Relaxed structures from a DFT study of Ge on Ga's site in GaAl7N8 (Cm)

They can include metastable forms and reference structures, such as a clean host or a free molecule. Learned potentials proposed many of the starting structures, and made any amorphous part.

A periodic cell (Al28Ga3GeN32, charge +1), relaxed in r2SCAN:
64
Lattice="-5.0094 -6.2314 -5.3961 5.0094 -6.2314 5.3961 -5.0098 -6.2314 5.3975" pbc="T T T"
Al -5.012 -7.782 -2.682
N -4.381 -9.338 -1.852
Al -2.485 -9.343 -1.806
N -4.412 -6.231 -1.802
Al -2.506 -6.229 -1.807
Al -2.485 -3.116 -1.806
N -6.912 -12.46 0.001
N -6.97 -9.348 -0.001
Ga -5.009 -9.341 -0.005
N -1.899 -9.345 -0.001
Al -5.005 -6.229 0.002
N -1.955 -6.23 -0.006
N -1.899 -3.114 -0.002
Al -7.485 -10.909 0.902
N -4.383 -10.941 0.912
Al -2.498 -10.883 0.913
N 0.6 -10.923 0.888
Al -2.495 -7.787 0.903
N 0.619 -7.831 0.924
N -4.39 -7.749 0.929
Al -2.495 -4.672 0.903
N 0.619 -4.629 0.924
N 0.6 -1.536 0.887
N -6.908 -14.015 2.695
Al -5.003 -14.014 2.695
N -1.894 -14.022 2.697
N -6.908 -10.906 2.694
Al -5.003 -10.908 2.695
N -1.895 -10.901 2.698
Al -0.003 -10.91 2.715
Al -5.012 -7.804 2.695
N -1.901 -7.787 2.703
Al 0.004 -7.789 2.701
N -1.901 -4.672 2.703
Al 0.004 -4.67 2.701
N 0.628 -9.353 3.544
N -4.413 -15.575 3.594
Al -2.509 -15.577 3.59
N -4.383 -12.461 3.554
Al -2.489 -12.462 3.597
N -4.413 -9.347 3.594
Al -2.508 -9.345 3.591
N -4.401 -6.231 3.618
Al -2.465 -6.229 3.597
N 0.602 -6.229 3.601
Al 2.498 -6.229 3.572
Al -5.01 -15.563 5.384
Ga -5.01 -12.461 5.395
N -1.902 -12.461 5.398
Al -5.009 -9.36 5.383
Ga 0 -9.35 5.391
N -1.961 -9.343 5.396
Ge -5.008 -6.229 5.393
Al 0.003 -6.23 5.394
N 3.124 -6.23 5.394
Al -2.497 -14.014 6.3
Al -2.496 -10.908 6.3
N 0.62 -10.943 6.327
Al -2.476 -7.782 6.298
Al 2.51 -7.809 6.308
N 0.626 -7.75 6.308
N -1.894 -14.013 8.1
N -1.894 -10.908 8.1
Al -0.002 -10.888 8.094

A periodic cell (Al28Ga3GeN32, charge -1), relaxed in r2SCAN:
64
Lattice="-5.0094 -6.2314 -5.3961 5.0094 -6.2314 5.3961 -5.0098 -6.2314 5.3975" pbc="T T T"
Al -4.972 -7.776 -2.713
Al -2.473 -9.356 -1.789
N -4.368 -9.338 -1.84
N -4.409 -6.22 -1.796
Al -2.506 -6.219 -1.788
Al -2.473 -3.085 -1.787
N -6.777 -12.451 0.009
Al -4.746 -12.453 0.007
N -2.762 -12.455 -0.005
Ge -0.008 -12.446 -0.007
N -1.883 -9.364 0.017
N -6.955 -9.31 -0.015
Ga -5.021 -9.3 -0.006
Al -4.995 -6.222 0.001
N -1.938 -6.221 0.011
N -1.882 -3.08 0.017
Al -7.388 -10.909 0.905
Al -2.594 -10.89 0.913
N 0.753 -10.849 0.944
Al -2.49 -7.79 0.905
N 0.627 -7.824 0.905
N -4.38 -7.728 0.919
Al -2.49 -4.652 0.906
N 0.628 -4.617 0.903
N 0.749 -1.586 0.94
N -4.492 -10.808 0.996
N -6.903 -14.01 2.748
Al -5.021 -14.031 2.747
N -1.877 -14.008 2.681
N -6.901 -10.892 2.748
Al -5.019 -10.874 2.747
N -1.875 -10.896 2.682
Al 0.038 -10.894 2.685
Al -4.968 -7.758 2.711
N -1.889 -7.815 2.687
Al -0.008 -7.801 2.671
N -1.889 -4.627 2.689
Al -0.008 -4.641 2.669
N -4.242 -6.222 3.535
N 0.499 -6.22 3.458
N -4.405 -15.587 3.619
Al -2.504 -15.557 3.589
N -4.367 -12.453 3.561
Al -2.468 -12.452 3.583
N -4.404 -9.318 3.618
Al -2.503 -9.347 3.589
N 0.641 -9.333 3.56
Al -2.362 -6.221 3.614
Al 2.409 -6.221 3.581
Al -4.971 -15.604 5.413
Ga -4.996 -12.453 5.402
N -1.894 -12.452 5.396
N -1.946 -9.363 5.382
Ga -0.012 -9.375 5.393
Al -4.971 -9.3 5.412
Al -2.492 -14.006 6.306
Al -2.492 -10.898 6.306
N 0.63 -10.948 6.315
Al -2.378 -7.762 6.3
Al 2.413 -7.788 6.309
N 0.517 -7.867 6.393
N -1.874 -13.987 8.104
N -1.874 -10.917 8.105
Al 0.042 -10.917 8.108

A periodic cell (Al28Ga3GeN32, charge -3), relaxed in r2SCAN:
64
Lattice="-5.0094 -6.2314 -5.3961 5.0094 -6.2314 5.3961 -5.0098 -6.2314 5.3975" pbc="T T T"
Al -4.963 -7.784 -2.705
Al -7.509 -9.352 -1.826
N -4.364 -9.358 -1.828
Al -2.479 -9.378 -1.789
N -4.415 -6.233 -1.771
Al -2.509 -6.245 -1.789
Al -2.524 -3.143 -1.823
Ge -0.27 -0.35 -0.171
N -6.907 -9.317 -0.066
N -6.781 -12.456 0.011
N -1.896 -9.376 0.011
Ga -4.993 -9.318 0.014
Al -5.018 -6.253 0.028
N -1.97 -6.262 0.014
Ga -0.013 -6.188 -0.009
N -1.978 -3.184 -0.001
Al -2.502 -10.963 0.874
Al -7.402 -10.888 0.916
Al -2.521 -7.822 0.923
N 0.585 -7.774 0.862
Al -2.534 -4.708 0.907
N 0.588 -4.575 0.861
N -4.446 -10.844 0.982
N -4.41 -7.75 0.967
N 0.805 -1.663 1.033
N 0.882 -10.554 1.116
N -1.877 -14.032 2.649
Al -0.011 -7.822 2.646
Al -0.012 -4.634 2.635
Al -4.985 -10.906 2.73
N -1.871 -10.926 2.679
Al 0.045 -10.904 2.658
N -1.889 -7.831 2.691
N -1.887 -4.645 2.67
N -6.88 -14.035 2.764
Al -5.009 -14.047 2.756
N -6.853 -10.941 2.764
Al -5.042 -7.774 2.839
N 0.476 -6.223 3.427
Al 2.379 -6.282 3.525
N -4.226 -6.203 3.463
N -4.402 -15.6 3.617
N -4.355 -12.479 3.557
Al -2.465 -12.475 3.566
N -4.367 -9.381 3.588
Al -2.496 -9.373 3.583
N 0.598 -9.331 3.605
Al -2.384 -6.229 3.616
Al -5.054 -9.175 5.342
N 2.218 -6.272 5.334
Al -4.969 -15.631 5.432
N -1.918 -12.467 5.384
N -1.942 -9.37 5.382
Ga -0.019 -9.386 5.41
Al 0.25 -6.234 5.389
Al -2.542 -14.056 6.256
N 0.589 -10.968 6.328
Al -2.534 -10.897 6.282
Al -2.383 -7.771 6.313
Al 2.419 -7.843 6.251
N 0.516 -7.872 6.403
N -1.96 -14.052 8.033
N -1.899 -10.946 8.091
Al 0.026 -10.931 8.125

A periodic cell (Al28Ga3GeN32, charge -2, atomic moments summing to 0.5 μB), relaxed in r2SCAN:
64
Lattice="-5.0094 -6.2314 -5.3961 5.0094 -6.2314 5.3961 -5.0098 -6.2314 5.3975" pbc="T T T"
Al -4.969 -7.792 -2.705
N -4.373 -9.358 -1.827
Al -2.481 -9.374 -1.788
N -4.416 -6.237 -1.784
Al -2.513 -6.242 -1.791
Al -2.498 -3.119 -1.802
Ge -0.153 -0.252 -0.124
N -6.782 -12.463 0.007
N -1.897 -9.375 0.014
N -6.951 -9.325 -0.038
Ga -5.025 -9.314 0.007
Al -5.012 -6.246 0.013
N -1.958 -6.25 0.01
Ga -0.003 -6.219 -0.004
N -1.936 -3.139 0.011
Al -7.43 -10.916 0.901
Al -2.576 -10.915 0.901
Al -2.513 -7.813 0.914
N 0.603 -7.817 0.881
N -4.404 -7.746 0.948
Al -2.515 -4.689 0.906
N 0.603 -4.606 0.878
N -4.485 -10.829 0.989
N 0.768 -10.772 0.989
N 0.79 -1.655 1.002
Al -5.016 -14.047 2.745
N -1.88 -14.026 2.664
N -6.896 -10.923 2.746
Al -5.018 -10.9 2.735
N -1.88 -10.92 2.676
Al 0.037 -10.914 2.659
N -1.891 -7.832 2.688
Al -0.012 -7.82 2.656
N -1.886 -4.641 2.677
Al -0.01 -4.645 2.652
N -6.891 -14.032 2.755
Al -5.013 -7.774 2.782
N 0.487 -6.232 3.444
N -4.226 -6.211 3.481
N -4.408 -15.6 3.611
Al -2.507 -15.577 3.576
N -4.368 -12.474 3.555
Al -2.473 -12.469 3.571
N -4.386 -9.366 3.598
Al -2.502 -9.371 3.584
N 0.621 -9.347 3.566
Al 2.397 -6.258 3.556
Al -2.371 -6.231 3.61
Al -4.976 -15.634 5.418
N -1.911 -12.466 5.386
N -1.941 -9.376 5.378
Ga -0.014 -9.389 5.389
Al -5.016 -9.25 5.373
Al 0.249 -6.23 5.395
N 2.235 -6.236 5.368
Al -2.521 -14.033 6.277
N 0.607 -10.963 6.314
Al -2.516 -10.906 6.292
Al -2.376 -7.778 6.306
Al 2.418 -7.812 6.277
N 0.516 -7.874 6.388
N -1.927 -14.027 8.063
N -1.89 -10.937 8.096
Al 0.032 -10.928 8.108

A periodic cell (Al28Ga3GeN32, atomic moments summing to 0.7 μB), relaxed in r2SCAN:
64
Lattice="-5.0094 -6.2314 -5.3961 5.0094 -6.2314 5.3961 -5.0098 -6.2314 5.3975" pbc="T T T"
Al -4.998 -7.798 -2.692
N -4.377 -9.352 -1.834
Al -2.483 -9.349 -1.803
N -4.412 -6.23 -1.808
Al -2.507 -6.23 -1.806
Al -2.482 -3.11 -1.803
N -6.903 -12.461 0.008
Ge -0.023 -12.462 0.044
N -6.952 -9.334 -0.012
Ga -5.009 -9.338 -0.006
N -1.895 -9.346 0.002
Al -4.998 -6.23 -0.003
N -1.955 -6.23 -0.005
N -1.895 -3.113 0.003
Al -7.469 -10.89 0.909
N -4.413 -10.923 0.925
Al -2.525 -10.889 0.903
N 0.67 -10.802 0.94
N -4.391 -7.754 0.92
Al -2.499 -7.788 0.902
N 0.619 -7.807 0.92
Al -2.499 -4.671 0.902
N 0.619 -4.653 0.919
N 0.671 -1.659 0.941
N -6.896 -14.016 2.711
Al -5.001 -14.016 2.705
N -1.891 -14.024 2.689
N -6.896 -10.906 2.711
Al -5.001 -10.906 2.705
N -1.891 -10.897 2.689
Al 0.011 -10.893 2.703
Al -5.004 -7.791 2.696
N -1.899 -7.795 2.698
Al -0.001 -7.794 2.693
N -1.899 -4.665 2.698
Al -0.001 -4.666 2.693
N -4.412 -15.577 3.594
Al -2.507 -15.575 3.588
N -4.374 -12.461 3.555
Al -2.478 -12.461 3.586
N -4.412 -9.345 3.594
Al -2.507 -9.348 3.588
N 0.632 -9.338 3.562
N -4.37 -6.229 3.558
Al -2.466 -6.23 3.597
N 0.565 -6.23 3.577
Al 2.462 -6.23 3.559
Al -4.995 -15.552 5.395
Ga -5.011 -12.462 5.391
N -1.894 -12.461 5.39
Al -4.995 -9.37 5.395
N -1.943 -9.357 5.383
Ga 0.001 -9.353 5.39
Al 0.023 -6.23 5.395
N 2.927 -6.229 5.369
Al -2.499 -14.014 6.293
Al -2.499 -10.909 6.294
N 0.618 -10.937 6.316
Al -2.459 -7.802 6.305
N 0.597 -7.768 6.321
Al 2.484 -7.801 6.299
N -1.895 -14.013 8.09
N -1.895 -10.91 8.09
Al 0.005 -10.9 8.091

A periodic cell (Al56Ga7GeN64, charge +1), relaxed in r2SCAN:
128
Lattice="-10.0192 -6.2314 0.0014 10.0192 -6.2314 -0.0014 -0.0004 -6.2314 10.7936" pbc="T T T"
N -1.898 -9.35 0.003
N 3.05 -9.347 0.001
Ge -10.013 -6.23 0.004
N -6.908 -6.232 0.004
Al -4.991 -6.231 0.002
N -1.958 -6.232 0
N 3.106 -6.232 0.004
Al 5.005 -6.231 0.001
N 8.132 -6.232 -0.001
N -1.898 -3.113 0.002
N 3.05 -3.116 0.001
Al -2.503 -10.884 0.918
N 0.606 -10.918 0.897
Al 2.543 -10.909 0.907
Al -7.477 -7.786 0.908
N -4.396 -7.759 0.925
Al -2.502 -7.79 0.911
N 0.615 -7.829 0.925
Al 2.509 -7.784 0.91
Al 7.516 -7.81 0.916
N 5.635 -7.749 0.92
N -4.396 -4.703 0.924
Al -2.502 -4.673 0.911
Al 2.509 -4.679 0.91
N 5.635 -4.714 0.919
N 0.615 -4.633 0.926
N 0.606 -1.544 0.896
Al -0.002 -14.02 2.723
Al -5.004 -10.909 2.705
N -1.892 -10.902 2.699
Al -0.002 -10.906 2.724
N 3.107 -10.909 2.699
N -6.912 -7.786 2.7
Al -5.005 -7.788 2.705
N -1.898 -7.793 2.703
Al 0 -7.789 2.703
N 3.117 -7.785 2.699
Al 5.015 -7.785 2.704
N 8.127 -7.793 2.698
Al -5.005 -4.675 2.705
N -1.898 -4.67 2.703
Al 0 -4.674 2.704
N 3.117 -4.679 2.699
Al -2.49 -12.463 3.603
N 0.594 -12.463 3.597
Al 2.501 -12.463 3.597
Al -7.491 -9.352 3.598
Al 7.504 -9.351 3.595
N -4.418 -9.348 3.598
Al -2.516 -9.344 3.597
N 0.629 -9.35 3.553
Al 2.528 -9.343 3.597
N 5.601 -9.347 3.597
N -4.388 -6.232 3.563
Al -2.492 -6.232 3.599
N 0.592 -6.232 3.597
Al 2.499 -6.232 3.592
N 5.639 -6.231 3.561
N 0.629 -3.113 3.552
N -1.902 -12.463 5.399
Al 0.003 -12.463 5.405
N 3.051 -12.463 5.395
Ga 5.005 -12.462 5.398
N -6.914 -9.349 5.4
Al -5.006 -9.348 5.401
N -1.956 -9.346 5.395
Ga -0.003 -9.348 5.397
N 3.105 -9.346 5.399
Al 5.013 -9.346 5.399
N 8.064 -9.349 5.394
Ga 10.016 -9.346 5.395
N -1.902 -6.232 5.401
Al 0.003 -6.231 5.396
N 3.053 -6.232 5.393
Ga 5.007 -6.231 5.396
Al -2.503 -14.018 6.304
N 0.616 -13.989 6.321
Al 2.511 -14.024 6.304
Al -7.507 -10.904 6.302
N -4.396 -10.872 6.321
Al -2.503 -10.908 6.304
N 0.616 -10.936 6.321
Al 2.511 -10.902 6.304
N 5.624 -10.872 6.321
Al 7.515 -10.908 6.298
N -4.395 -7.821 6.322
Al -2.504 -7.786 6.3
N 0.616 -7.751 6.328
Al 2.512 -7.791 6.301
N 5.623 -7.821 6.32
N 0.616 -4.712 6.328
Al -0.003 -17.118 8.091
Al -5.006 -14.022 8.097
N -1.899 -14.019 8.099
Al 0 -14.015 8.096
N 3.114 -14.023 8.1
N -6.913 -10.904 8.101
Al -5.006 -10.903 8.097
N -1.899 -10.907 8.099
Al 0 -10.911 8.096
N 3.113 -10.903 8.1
Al 5.013 -10.902 8.098
N 8.126 -10.911 8.1
Al -5.006 -7.792 8.099
N -1.894 -7.784 8.101
Al -0.003 -7.808 8.091
N 3.106 -7.791 8.1
Al -2.493 -15.575 8.992
N 0.595 -15.579 8.995
Al 2.502 -15.575 8.989
Al -7.465 -12.463 8.997
N -4.419 -12.463 8.995
Al -2.512 -12.463 8.989
N 0.625 -12.463 8.959
Al 2.52 -12.463 8.994
N 5.612 -12.463 9.002
Al 7.503 -12.463 8.97
Al -2.493 -9.351 8.992
Al 2.502 -9.351 8.989
N -4.386 -9.347 8.959
N 0.595 -9.347 8.995
N 5.633 -9.347 8.958
N 0.613 -6.232 9.014
Al -0.001 -15.561 10.782
Ga -0.005 -12.463 10.792
Al -0.001 -9.364 10.782
Ga -5.009 -9.345 10.793
Ga 5.01 -9.349 10.791

A periodic cell (Al56Ga7GeN64, charge -1), relaxed in r2SCAN:
128
Lattice="-10.0192 -6.2314 0.0014 10.0192 -6.2314 -0.0014 -0.0004 -6.2314 10.7936" pbc="T T T"
N -1.878 -9.366 0.013
Al 0.039 -9.365 0.013
N -6.844 -6.231 0.002
Al -4.951 -6.231 0.004
N -1.923 -6.232 0
Ga 0.04 -6.231 0.001
N 3.182 -6.231 0.005
Al 5.257 -6.231 0.005
N -1.878 -3.097 0.013
Al 0.039 -3.097 0.012
Al -2.599 -10.896 0.91
N 0.716 -10.863 0.941
Al 2.572 -10.913 0.909
Al -7.448 -7.78 0.91
Al -2.469 -7.799 0.905
N 0.65 -7.824 0.921
Al 2.57 -7.776 0.897
Al 7.42 -7.799 0.909
N -4.359 -7.745 0.927
N -4.359 -4.717 0.927
Al -2.468 -4.664 0.905
Al 2.57 -4.686 0.897
N 0.65 -4.637 0.921
N 0.715 -1.597 0.94
N 5.522 -7.869 0.993
N 5.523 -4.593 0.993
Al -5.037 -10.889 2.735
N -1.887 -10.906 2.684
Al 0.018 -10.911 2.685
N 3.153 -10.911 2.711
Al -10.002 -7.783 2.686
N -6.866 -7.783 2.712
Al -4.97 -7.788 2.707
N -1.874 -7.796 2.702
Al 0.03 -7.796 2.696
N 3.091 -7.787 2.728
Al 4.982 -7.805 2.734
N 8.133 -7.788 2.683
Al -4.97 -4.674 2.707
N -1.874 -4.666 2.702
Al 0.03 -4.667 2.696
N 3.091 -4.676 2.728
Al -2.485 -12.463 3.582
N 0.611 -12.463 3.595
Al 2.52 -12.462 3.59
Al -2.497 -9.353 3.59
N 0.631 -9.358 3.562
Al 2.525 -9.357 3.598
N 5.62 -9.351 3.618
Al -7.494 -9.337 3.599
N -4.399 -9.343 3.618
Al 7.522 -9.341 3.589
N -4.354 -6.231 3.567
Al -2.461 -6.231 3.597
N 0.592 -6.231 3.604
Al 2.492 -6.231 3.606
N 5.634 -6.231 3.56
N 0.631 -3.104 3.561
Ga -5 -12.462 5.401
N -1.892 -12.463 5.391
Al 0.014 -12.462 5.391
N 3.063 -12.462 5.396
Ga -10.014 -9.348 5.397
N -6.905 -9.348 5.401
Al -4.994 -9.347 5.4
N -1.944 -9.345 5.396
Ga 0.006 -9.345 5.396
N 3.114 -9.346 5.4
Al 5.024 -9.346 5.399
N 8.075 -9.349 5.394
Ga -4.999 -6.231 5.399
N -1.89 -6.231 5.403
Al 0.015 -6.231 5.404
N 3.064 -6.231 5.404
Al -2.48 -14.018 6.304
N 0.618 -13.986 6.316
Al 2.509 -14.024 6.3
Al -7.497 -10.902 6.312
N -4.373 -10.873 6.318
Al -2.48 -10.907 6.304
N 0.618 -10.938 6.316
Al 2.509 -10.9 6.3
N 5.634 -10.863 6.307
Al 7.527 -10.909 6.308
N -4.385 -7.83 6.308
Al -2.492 -7.785 6.309
N 0.627 -7.758 6.322
Al 2.522 -7.791 6.311
N 5.646 -7.82 6.317
N 0.627 -4.704 6.322
Al -4.969 -14.028 8.098
N -1.874 -14.023 8.101
Al 0.031 -14.02 8.105
N 3.095 -14.045 8.085
Al -9.998 -10.925 8.11
N -6.862 -10.894 8.093
Al -4.97 -10.897 8.098
N -1.874 -10.903 8.101
Al 0.031 -10.906 8.105
N 3.094 -10.88 8.085
Al 4.986 -10.889 8.071
N 8.138 -10.927 8.102
Al -5.032 -7.804 8.072
N -1.882 -7.767 8.103
Al 0.021 -7.769 8.108
N 3.158 -7.8 8.091
N 5.498 -12.462 8.865
N 0.745 -6.231 8.922
Al -2.462 -15.596 9.003
N 0.601 -15.59 8.995
Al 2.503 -15.59 8.987
Al -7.418 -12.463 8.991
N -4.381 -12.462 8.99
Al -2.477 -12.463 8.992
N 0.662 -12.463 8.958
Al 2.584 -12.463 9.011
Al 7.408 -12.463 8.975
N 5.66 -9.354 8.953
N -4.359 -9.339 8.954
Al -2.462 -9.33 9.003
N 0.601 -9.335 8.995
Al 2.503 -9.334 8.987
N 3.061 -15.591 10.776
Ga -5.019 -15.548 10.786
N 7.256 -12.463 10.786
Ge 9.953 -12.461 10.779
Ga -5.019 -9.377 10.787
N 3.061 -9.334 10.776

A periodic cell (Al28Ga3GeN32, charge +1), relaxed in HSE06:
64
Lattice="-5.0094 -6.2314 -5.3961 5.0094 -6.2314 5.3961 -5.0098 -6.2314 5.3975" pbc="T T T"
Al -5.01 -7.784 -2.684
N -4.383 -9.338 -1.847
Al -2.485 -9.343 -1.805
N -4.413 -6.23 -1.804
Al -2.506 -6.229 -1.805
Al -2.485 -3.116 -1.806
N -6.911 -12.461 0.002
N -6.964 -9.348 0
Ga -5.009 -9.341 -0.006
N -1.899 -9.346 0.001
Al -5.002 -6.229 0.003
N -1.949 -6.23 -0.005
N -1.898 -3.114 -0.001
Al -7.487 -10.907 0.902
N -4.387 -10.936 0.908
Al -2.5 -10.885 0.913
N 0.596 -10.929 0.884
N -4.394 -7.754 0.925
Al -2.497 -7.785 0.904
N 0.615 -7.825 0.921
Al -2.497 -4.674 0.903
N 0.616 -4.635 0.921
N 0.596 -1.53 0.883
N -6.908 -14.015 2.695
Al -5.001 -14.012 2.694
N -1.894 -14.022 2.697
N -6.907 -10.907 2.694
Al -5.001 -10.91 2.694
N -1.894 -10.901 2.699
Al -0.001 -10.908 2.714
Al -5.01 -7.802 2.694
N -1.9 -7.788 2.703
Al 0.006 -7.791 2.7
N -1.9 -4.672 2.703
Al 0.006 -4.668 2.7
N 0.626 -9.352 3.549
N -4.415 -15.575 3.593
Al -2.509 -15.577 3.592
N -4.384 -12.461 3.559
Al -2.489 -12.462 3.598
N -4.414 -9.347 3.592
Al -2.508 -9.345 3.592
N -4.403 -6.231 3.623
Al -2.465 -6.23 3.597
N 0.601 -6.229 3.6
Al 2.498 -6.23 3.574
Al -5.007 -15.562 5.385
Ga -5.009 -12.461 5.394
N -1.901 -12.461 5.4
Al -5.006 -9.36 5.384
Ga 0.001 -9.35 5.39
N -1.955 -9.343 5.396
Ge -5.007 -6.229 5.391
Al 0.006 -6.23 5.395
N 3.13 -6.23 5.395
Al -2.499 -14.016 6.3
Al -2.499 -10.906 6.3
N 0.616 -10.936 6.324
Al -2.478 -7.784 6.298
N 0.622 -7.755 6.304
Al 2.508 -7.807 6.308
N -1.893 -14.014 8.1
N -1.894 -10.909 8.1
Al 0 -10.89 8.093

A periodic cell (Al28Ga3GeN32, charge -1), relaxed in HSE06:
64
Lattice="-5.0094 -6.2314 -5.3961 5.0094 -6.2314 5.3961 -5.0098 -6.2314 5.3975" pbc="T T T"
Al -4.971 -7.773 -2.718
Al -2.472 -9.354 -1.789
N -4.37 -9.335 -1.839
N -4.409 -6.221 -1.794
Al -2.505 -6.221 -1.787
Al -2.472 -3.088 -1.789
N -6.778 -12.452 0.008
Al -4.745 -12.453 0.008
N -2.772 -12.454 -0.006
Ge -0.02 -12.45 -0.006
N -1.885 -9.361 0.016
N -6.953 -9.311 -0.015
Ga -5.021 -9.294 -0.005
Al -4.998 -6.221 0.003
N -1.937 -6.221 0.013
N -1.885 -3.08 0.015
Al -7.385 -10.911 0.905
Al -2.589 -10.89 0.911
N 0.751 -10.869 0.932
Al -2.488 -7.79 0.908
N 0.626 -7.827 0.898
N -4.38 -7.725 0.923
Al -2.489 -4.652 0.907
N 0.626 -4.614 0.899
N 0.748 -1.57 0.93
N -4.489 -10.803 0.996
N -6.902 -14.01 2.747
Al -5.019 -14.033 2.748
N -1.877 -14.007 2.682
N -6.901 -10.895 2.748
Al -5.018 -10.872 2.747
N -1.876 -10.898 2.682
Al 0.039 -10.9 2.679
Al -4.968 -7.754 2.718
N -1.888 -7.814 2.689
Al -0.006 -7.802 2.668
N -1.888 -4.628 2.689
Al -0.006 -4.64 2.668
N 0.502 -6.221 3.456
N -4.403 -15.589 3.621
Al -2.501 -15.558 3.589
N -4.368 -12.452 3.562
Al -2.467 -12.452 3.582
N -4.403 -9.315 3.62
Al -2.501 -9.347 3.588
N 0.639 -9.338 3.558
N -4.244 -6.221 3.556
Al -2.361 -6.221 3.614
Al 2.414 -6.221 3.58
Al -4.973 -15.611 5.413
Ga -4.995 -12.452 5.402
N -1.897 -12.452 5.395
N -1.945 -9.361 5.382
Ga -0.013 -9.379 5.391
Al -4.974 -9.292 5.412
Al -2.491 -14.007 6.305
Al -2.492 -10.898 6.305
N 0.629 -10.948 6.319
Al -2.378 -7.761 6.301
Al 2.418 -7.784 6.308
N 0.519 -7.871 6.393
N -1.876 -13.991 8.104
N -1.876 -10.914 8.104
Al 0.041 -10.919 8.114

A periodic cell (Al28Ga3GeN32, charge -3), relaxed in HSE06:
64
Lattice="-5.0094 -6.2314 -5.3961 5.0094 -6.2314 5.3961 -5.0098 -6.2314 5.3975" pbc="T T T"
Al -4.963 -7.778 -2.714
Al -7.507 -9.351 -1.83
N -4.367 -9.352 -1.832
Al -2.48 -9.376 -1.79
N -4.414 -6.233 -1.77
Al -2.51 -6.243 -1.786
Ge -0.256 -0.336 -0.174
N -6.908 -9.32 -0.07
N -6.781 -12.456 0.011
N -1.899 -9.374 0.01
Ga -4.995 -9.315 0.01
Al -5.021 -6.255 0.03
N -1.969 -6.261 0.016
Ga -0.014 -6.187 -0.01
N -1.98 -3.181 -0.001
Al -2.504 -10.958 0.876
Al -7.404 -10.888 0.917
Al -2.523 -7.822 0.926
N 0.581 -7.775 0.854
Al -2.534 -4.706 0.909
N 0.587 -4.579 0.857
N -4.447 -10.842 0.978
N -4.412 -7.753 0.965
N 0.801 -1.652 1.017
N 0.883 -10.546 1.122
N -1.879 -14.029 2.648
Al -0.005 -7.827 2.642
Al -0.008 -4.634 2.633
Al -4.984 -10.903 2.727
N -1.873 -10.927 2.679
Al 0.045 -10.905 2.659
N -1.884 -7.835 2.692
N -1.884 -4.646 2.671
N -6.883 -14.033 2.765
Al -5.01 -14.049 2.759
N -6.854 -10.94 2.765
Al -5.044 -7.773 2.841
N 0.48 -6.226 3.427
Al 2.384 -6.284 3.528
N -4.218 -6.211 3.473
N -4.4 -15.603 3.617
N -4.358 -12.478 3.556
Al -2.464 -12.475 3.566
N -4.364 -9.381 3.589
Al -2.494 -9.375 3.584
Al 2.483 -9.371 3.573
N 0.595 -9.334 3.613
Al -2.376 -6.23 3.615
Al -5.057 -9.178 5.342
N 2.223 -6.271 5.34
Al -4.972 -15.636 5.431
N -1.92 -12.469 5.384
N -1.944 -9.371 5.385
Ga -0.022 -9.392 5.416
Al 0.256 -6.234 5.389
Al -2.545 -14.059 6.252
N 0.587 -10.972 6.333
Al -2.535 -10.9 6.282
Al -2.383 -7.769 6.315
Al 2.415 -7.842 6.255
N 0.514 -7.874 6.405
N -1.962 -14.053 8.027
N -1.901 -10.944 8.092
Al 0.027 -10.94 8.134

A periodic cell (Al28Ga3GeN32, charge -2, net moment 1 μB), relaxed in HSE06:
64
Lattice="-5.0094 -6.2314 -5.3961 5.0094 -6.2314 5.3961 -5.0098 -6.2314 5.3975" pbc="T T T"
Al -4.967 -7.784 -2.718
N -4.375 -9.352 -1.834
Al -2.48 -9.37 -1.792
Al -7.514 -9.346 -1.824
N -4.418 -6.238 -1.78
Al -2.516 -6.239 -1.788
Al -2.504 -3.119 -1.808
Ge -0.162 -0.258 -0.13
N -6.786 -12.463 0.009
N -1.903 -9.37 0.008
N -6.95 -9.33 -0.042
Ga -5.025 -9.314 0.002
Al -5.017 -6.244 0.016
N -1.959 -6.246 0.013
Ga -0.005 -6.22 -0.005
N -1.94 -3.135 0.002
Al -7.434 -10.917 0.906
Al -2.57 -10.909 0.904
Al -2.512 -7.812 0.916
N 0.6 -7.819 0.872
N -4.403 -7.748 0.94
Al -2.512 -4.682 0.908
N 0.607 -4.613 0.874
N -4.48 -10.829 0.988
N 0.766 -10.771 0.99
N 0.79 -1.645 0.983
Al -0.006 -4.647 2.648
Al -5.016 -14.051 2.748
N -1.88 -14.024 2.663
Al -5.015 -10.892 2.735
N -1.883 -10.92 2.681
Al 0.036 -10.918 2.655
N -1.888 -7.833 2.689
Al -0.008 -7.822 2.651
N -1.883 -4.643 2.678
N -6.891 -14.026 2.758
N -6.893 -10.923 2.75
Al -5.013 -7.772 2.772
N 0.493 -6.234 3.443
N -4.222 -6.221 3.498
N -4.405 -15.602 3.615
N -4.371 -12.472 3.554
Al -2.471 -12.47 3.572
N -4.387 -9.358 3.604
Al -2.502 -9.37 3.584
N 0.612 -9.35 3.572
Al 2.4 -6.259 3.558
Al -2.364 -6.231 3.61
Al -4.982 -15.642 5.42
N -1.917 -12.47 5.387
N -1.943 -9.375 5.379
Ga -0.015 -9.393 5.396
Al -5.02 -9.257 5.379
Al 0.251 -6.23 5.393
N 2.236 -6.232 5.373
Al -2.522 -14.039 6.276
N 0.608 -10.966 6.324
Al -2.512 -10.907 6.292
Al -2.372 -7.777 6.311
Al 2.42 -7.811 6.277
N 0.518 -7.874 6.39
N -1.927 -14.028 8.062
N -1.889 -10.936 8.098
Al 0.035 -10.935 8.12
